Relaxed structures: Fm-3m KI(100) on Cmcm CaPtO3(110)

3 cells of KI(100) on 2 of CaPtO3(110), with [011] along [1-10]; the film is strained by +4.2% and −1.1% in the plane and −0.1% along its normal. The learned potential PET-MAD placed the film on the substrate, for up to three pairs of terminations. DFT then relaxed up to 6 Å on each side of the interface, with the rest of the substrate held and the rest of the film rigid, and the same atoms of each slab alone.

The interface (32 Ca, 18 I, 18 K, 96 O and 32 Pt atoms), relaxed in r2SCAN+rVV10:
196
Lattice="5.169 0 0 0 14.7138 0 0 0 57.6" pbc="T T F"
O 3.294 3.848 7.205
O 3.296 7.208 7.205
O 3.294 11.205 7.205
O 3.296 14.565 7.205
Ca 4.43 1.849 7.628
Ca 4.43 9.206 7.628
O 1.185 5.524 7.921
O 1.185 12.881 7.921
Pt 1.821 3.723 8.383
Pt 1.823 7.325 8.381
Pt 1.821 11.08 8.383
Pt 1.823 14.682 8.381
O 2.482 1.846 8.678
Ca 4.245 5.526 8.65
O 2.482 9.203 8.678
Ca 4.245 12.883 8.65
O 5.115 0.323 9.423
O 5.117 3.361 9.423
O 5.115 7.68 9.423
O 5.117 10.718 9.423
O 2.249 3.977 10.304
O 2.246 7.058 10.303
O 2.249 11.333 10.304
O 2.246 14.415 10.303
Ca 3.471 1.84 10.665
Ca 3.471 9.197 10.665
O 4.982 5.518 10.977
O 4.982 12.875 10.977
Pt 0.562 3.679 11.339
Pt 0.561 7.355 11.339
Pt 0.562 11.036 11.339
Pt 0.561 14.712 11.339
O 1.331 1.838 11.614
O 1.331 9.195 11.614
Ca 2.967 5.518 12.035
Ca 2.967 12.875 12.035
O 4.042 0.347 12.454
O 4.042 3.331 12.454
O 4.042 7.704 12.454
O 4.042 10.688 12.454
O 1.294 4.026 13.227
O 1.294 7.009 13.227
O 1.294 11.383 13.227
O 1.294 14.366 13.227
Ca 2.44 1.839 13.593
Ca 2.44 9.196 13.593
O 3.996 5.518 14.089
O 3.996 12.875 14.089
Pt 4.775 0 14.337
Pt 4.775 3.679 14.337
Pt 4.775 7.357 14.337
Pt 4.775 11.035 14.337
O 0.385 1.839 14.586
O 0.385 9.196 14.586
Ca 1.94 5.518 15.082
Ca 1.94 12.875 15.082
O 3.087 0.347 15.448
O 3.087 3.331 15.448
O 3.087 7.704 15.448
O 3.087 10.688 15.448
O 0.339 4.026 16.22
O 0.339 7.009 16.22
O 0.339 11.383 16.22
O 0.339 14.366 16.22
Ca 1.485 1.839 16.586
Ca 1.485 9.196 16.586
O 3.041 5.518 17.082
O 3.041 12.875 17.082
Pt 3.82 0 17.331
Pt 3.82 3.679 17.331
Pt 3.82 7.357 17.331
Pt 3.82 11.035 17.331
O 4.599 1.839 17.579
O 4.599 9.196 17.579
Ca 0.986 5.518 18.076
Ca 0.986 12.875 18.076
O 2.132 0.347 18.441
O 2.132 3.331 18.441
O 2.132 7.704 18.441
O 2.132 10.688 18.441
O 4.553 4.026 19.214
O 4.553 7.009 19.214
O 4.553 11.383 19.214
O 4.553 14.366 19.214
Ca 0.53 1.839 19.579
Ca 0.53 9.196 19.579
O 2.086 5.518 20.076
O 2.086 12.875 20.076
Pt 2.865 0 20.324
Pt 2.865 3.679 20.324
Pt 2.865 7.357 20.324
Pt 2.865 11.035 20.324
O 3.644 1.839 20.573
O 3.644 9.196 20.573
Ca 0.03 5.518 21.069
Ca 0.03 12.875 21.069
O 1.177 0.347 21.435
O 1.177 3.331 21.435
O 1.177 7.704 21.435
O 1.177 10.688 21.435
O 3.598 4.026 22.207
O 3.598 7.009 22.207
O 3.598 11.383 22.207
O 3.598 14.366 22.207
Ca 4.744 1.839 22.573
Ca 4.744 9.196 22.573
O 1.131 5.518 23.069
O 1.131 12.875 23.069
Pt 1.91 0 23.318
Pt 1.91 3.679 23.318
Pt 1.91 7.357 23.318
Pt 1.91 11.035 23.318
O 2.689 1.839 23.566
O 2.689 9.196 23.566
Ca 4.245 5.518 24.062
Ca 4.245 12.875 24.062
O 0.222 0.347 24.428
O 0.222 3.331 24.428
O 0.222 7.704 24.428
O 0.222 10.688 24.428
O 2.643 4.011 25.2
O 2.635 7.019 25.2
O 2.634 11.373 25.2
O 2.643 14.381 25.2
Ca 3.722 1.839 25.611
Ca 3.735 9.196 25.595
O 0.172 5.517 26.043
O 0.172 12.875 26.043
Pt 0.954 0.002 26.309
Pt 0.954 3.676 26.309
Pt 0.946 7.356 26.306
Pt 0.946 11.036 26.306
O 1.706 9.196 26.625
O 1.711 1.839 26.675
Ca 3.221 5.521 26.999
Ca 3.222 12.871 26.999
O 4.451 0.299 27.355
O 4.451 3.38 27.354
O 4.453 7.679 27.384
O 4.453 10.712 27.385
O 1.613 4.001 28.212
O 1.639 7.02 28.178
O 1.639 11.373 28.178
O 1.613 14.392 28.212
Ca 2.536 9.197 28.831
Ca 2.497 1.839 28.983
O 4.285 5.535 28.955
O 4.286 12.858 28.956
Pt 4.938 0.015 29.248
Pt 4.938 3.664 29.248
Pt 4.995 7.388 29.266
Pt 4.996 11.005 29.267
O 0.392 1.84 29.693
O 0.48 9.196 29.756
Ca 2.281 5.579 29.96
Ca 2.282 12.814 29.96
O 3.401 7.596 30.303
O 3.401 10.796 30.303
O 3.444 0.139 30.409
O 3.444 3.539 30.408
K 3.719 9.194 32.343
I 0.968 6.517 32.638
I 0.966 11.868 32.633
K 3.72 3.987 32.991
K 3.72 14.398 32.991
I 1.139 1.835 33.135
I 3.654 9.188 36.153
K 1.071 6.748 36.283
K 1.071 11.626 36.282
I 3.658 4.325 36.425
I 3.658 14.049 36.424
K 1.076 1.83 36.472
I 1.07 1.829 39.852
K 3.654 4.282 39.852
I 1.07 6.734 39.852
K 3.654 9.186 39.852
I 1.07 11.639 39.852
K 3.654 14.091 39.852
K 1.07 1.829 43.355
I 3.654 4.282 43.355
K 1.07 6.734 43.355
I 3.654 9.186 43.355
K 1.07 11.639 43.355
I 3.654 14.091 43.355
I 1.065 1.83 46.847
I 1.065 6.734 46.847
I 1.065 11.639 46.847
K 3.666 4.291 46.863
K 3.666 9.195 46.863
K 3.666 14.1 46.863
K 1.072 1.831 50.325
K 1.072 6.736 50.325
K 1.072 11.64 50.325
I 3.656 4.282 50.363
I 3.656 9.187 50.363
I 3.656 14.091 50.363

The strained slab of Fm-3m KI(100) alone (18 I and 18 K atoms), relaxed in r2SCAN+rVV10:
36
Lattice="5.169 0 0 0 14.7138 0 0 0 30.72" pbc="T T F"
I 1.06 1.836 6.602
I 1.06 6.74 6.602
I 1.06 11.645 6.602
K 3.646 4.286 6.664
K 3.646 9.19 6.664
K 3.646 14.095 6.664
K 1.059 1.831 10.102
I 3.643 4.285 10.125
K 1.059 6.735 10.102
I 3.643 9.189 10.125
K 1.059 11.64 10.102
I 3.643 14.094 10.125
I 1.056 1.826 13.607
K 3.641 4.279 13.607
I 1.056 6.731 13.607
K 3.641 9.183 13.607
I 1.056 11.636 13.607
K 3.641 14.088 13.607
K 1.056 1.826 17.11
I 3.641 4.279 17.11
K 1.056 6.731 17.11
I 3.641 9.183 17.11
K 1.056 11.636 17.11
I 3.641 14.088 17.11
I 1.052 1.827 20.602
K 3.653 4.288 20.618
I 1.052 6.731 20.602
K 3.653 9.193 20.618
I 1.052 11.636 20.602
K 3.653 14.097 20.618
K 1.059 1.828 24.08
I 3.643 4.279 24.118
K 1.059 6.733 24.08
I 3.643 9.184 24.118
K 1.059 11.637 24.08
I 3.643 14.088 24.118

The interface (32 Ca, 18 I, 18 K, 96 O and 32 Pt atoms), relaxed in r2SCAN+rVV10:
196
Lattice="5.169 0 0 0 14.7138 0 0 0 57.6" pbc="T T F"
O 0.733 0.929 6.738
O 0.733 8.285 6.738
O 3.147 4.321 7.295
O 3.147 11.678 7.295
Ca 4.322 2.398 7.408
Ca 4.322 9.755 7.408
O 0.853 5.71 7.993
O 0.853 13.067 7.993
Pt 1.425 0.264 8.358
Pt 1.645 3.95 8.423
Pt 1.425 7.621 8.358
Pt 1.645 11.307 8.423
O 2.377 2.01 8.532
O 2.377 9.367 8.532
Ca 4.006 5.598 9.013
Ca 4.006 12.955 9.013
O 5.011 3.416 9.486
O 5.011 10.773 9.486
O 5.018 0.347 9.564
O 5.018 7.704 9.564
O 2.223 3.99 10.327
O 2.263 7.033 10.258
O 2.223 11.347 10.327
O 2.263 14.39 10.258
Ca 3.392 1.832 10.596
Ca 3.392 9.189 10.596
O 4.973 5.515 11.124
O 4.973 12.872 11.124
Pt 0.545 3.674 11.396
Pt 0.584 7.351 11.405
Pt 0.545 11.031 11.396
Pt 0.584 14.708 11.405
O 1.341 1.837 11.632
O 1.341 9.194 11.632
Ca 2.92 5.553 12.105
Ca 2.92 12.91 12.105
O 4.042 0.347 12.498
O 4.042 3.331 12.498
O 4.042 7.704 12.498
O 4.042 10.688 12.498
O 1.294 4.026 13.271
O 1.294 7.009 13.271
O 1.294 11.383 13.271
O 1.294 14.366 13.271
Ca 2.44 1.839 13.637
Ca 2.44 9.196 13.637
O 3.996 5.518 14.133
O 3.996 12.875 14.133
Pt 4.775 0 14.381
Pt 4.775 3.679 14.381
Pt 4.775 7.357 14.381
Pt 4.775 11.035 14.381
O 0.385 1.839 14.63
O 0.385 9.196 14.63
Ca 1.94 5.518 15.126
Ca 1.94 12.875 15.126
O 3.087 0.347 15.492
O 3.087 3.331 15.492
O 3.087 7.704 15.492
O 3.087 10.688 15.492
O 0.339 4.026 16.264
O 0.339 7.009 16.264
O 0.339 11.383 16.264
O 0.339 14.366 16.264
Ca 1.485 1.839 16.63
Ca 1.485 9.196 16.63
O 3.041 5.518 17.126
O 3.041 12.875 17.126
Pt 3.82 0 17.375
Pt 3.82 3.679 17.375
Pt 3.82 7.357 17.375
Pt 3.82 11.035 17.375
O 4.599 1.839 17.623
O 4.599 9.196 17.623
Ca 0.986 5.518 18.119
Ca 0.986 12.875 18.119
O 2.132 0.347 18.485
O 2.132 3.331 18.485
O 2.132 7.704 18.485
O 2.132 10.688 18.485
O 4.553 4.026 19.258
O 4.553 7.009 19.258
O 4.553 11.383 19.258
O 4.553 14.366 19.258
Ca 0.53 1.839 19.623
Ca 0.53 9.196 19.623
O 2.086 5.518 20.12
O 2.086 12.875 20.12
Pt 2.865 0 20.368
Pt 2.865 3.679 20.368
Pt 2.865 7.357 20.368
Pt 2.865 11.035 20.368
O 3.644 1.839 20.617
O 3.644 9.196 20.617
Ca 0.03 5.518 21.113
Ca 0.03 12.875 21.113
O 1.177 0.347 21.479
O 1.177 3.331 21.479
O 1.177 7.704 21.479
O 1.177 10.688 21.479
O 3.598 4.026 22.251
O 3.598 7.009 22.251
O 3.598 11.383 22.251
O 3.598 14.366 22.251
Ca 4.744 1.839 22.617
Ca 4.744 9.196 22.617
O 1.131 5.518 23.113
O 1.131 12.875 23.113
Pt 1.91 0 23.361
Pt 1.91 3.679 23.361
Pt 1.91 7.357 23.361
Pt 1.91 11.035 23.361
O 2.689 1.839 23.61
O 2.689 9.196 23.61
Ca 4.245 5.518 24.106
Ca 4.245 12.875 24.106
O 0.222 0.347 24.472
O 0.222 3.331 24.472
O 0.222 7.704 24.472
O 0.222 10.688 24.472
O 2.653 4.024 25.242
O 2.622 7.008 25.241
O 2.652 11.373 25.244
O 2.631 14.36 25.232
Ca 3.769 1.808 25.617
Ca 3.755 9.162 25.637
O 0.162 5.518 26.121
O 0.167 12.874 26.113
Pt 0.932 0.003 26.323
Pt 0.974 3.683 26.339
Pt 0.925 7.365 26.341
Pt 0.969 11.035 26.345
O 1.719 1.839 26.599
O 1.713 9.195 26.638
Ca 3.267 12.859 27.136
Ca 3.275 5.514 27.164
O 4.414 0.341 27.435
O 4.483 3.349 27.397
O 4.467 10.721 27.391
O 4.411 7.696 27.477
O 1.696 3.96 28.248
O 1.653 7.02 28.169
O 1.657 14.373 28.152
O 1.676 11.312 28.256
Ca 2.714 1.74 28.668
Ca 2.69 9.113 28.752
O 4.314 5.329 29.194
O 4.3 12.712 29.163
Pt 5.093 3.41 29.297
Pt 5.059 10.795 29.304
Pt 0.062 14.463 29.328
Pt 0.074 7.097 29.362
O 0.718 1.644 29.73
O 0.662 9.018 29.727
O 3.617 2.945 30.399
Ca 2.414 4.905 30.438
O 3.57 10.441 30.435
Ca 2.396 12.411 30.419
O 0.782 6.406 30.961
O 0.685 13.868 30.985
K 0.004 1.243 32.597
I 2.568 8.595 33.311
K 5.126 10.852 33.271
I 2.41 3.813 33.361
K 5.14 6.324 33.437
I 2.794 13.329 33.389
I 5.079 1.234 36.674
K 2.486 3.644 36.838
K 2.501 8.599 36.817
I 5.095 11.034 36.79
K 2.496 13.513 36.821
I 5.073 6.126 36.857
K 5.075 1.226 40.295
I 2.491 3.678 40.295
K 5.075 6.131 40.295
I 2.491 8.583 40.295
K 5.075 11.035 40.295
I 2.491 13.488 40.295
I 5.075 1.226 43.798
K 2.491 3.678 43.798
I 5.075 6.131 43.798
K 2.491 8.583 43.798
I 5.075 11.035 43.798
K 2.491 13.488 43.798
K 5.087 1.235 47.305
I 2.487 3.679 47.29
K 5.087 6.14 47.305
I 2.487 8.583 47.29
K 5.087 11.044 47.305
I 2.487 13.488 47.29
I 5.077 1.226 50.806
K 2.494 3.68 50.768
I 5.077 6.131 50.806
K 2.494 8.585 50.768
I 5.077 11.036 50.806
K 2.494 13.489 50.768
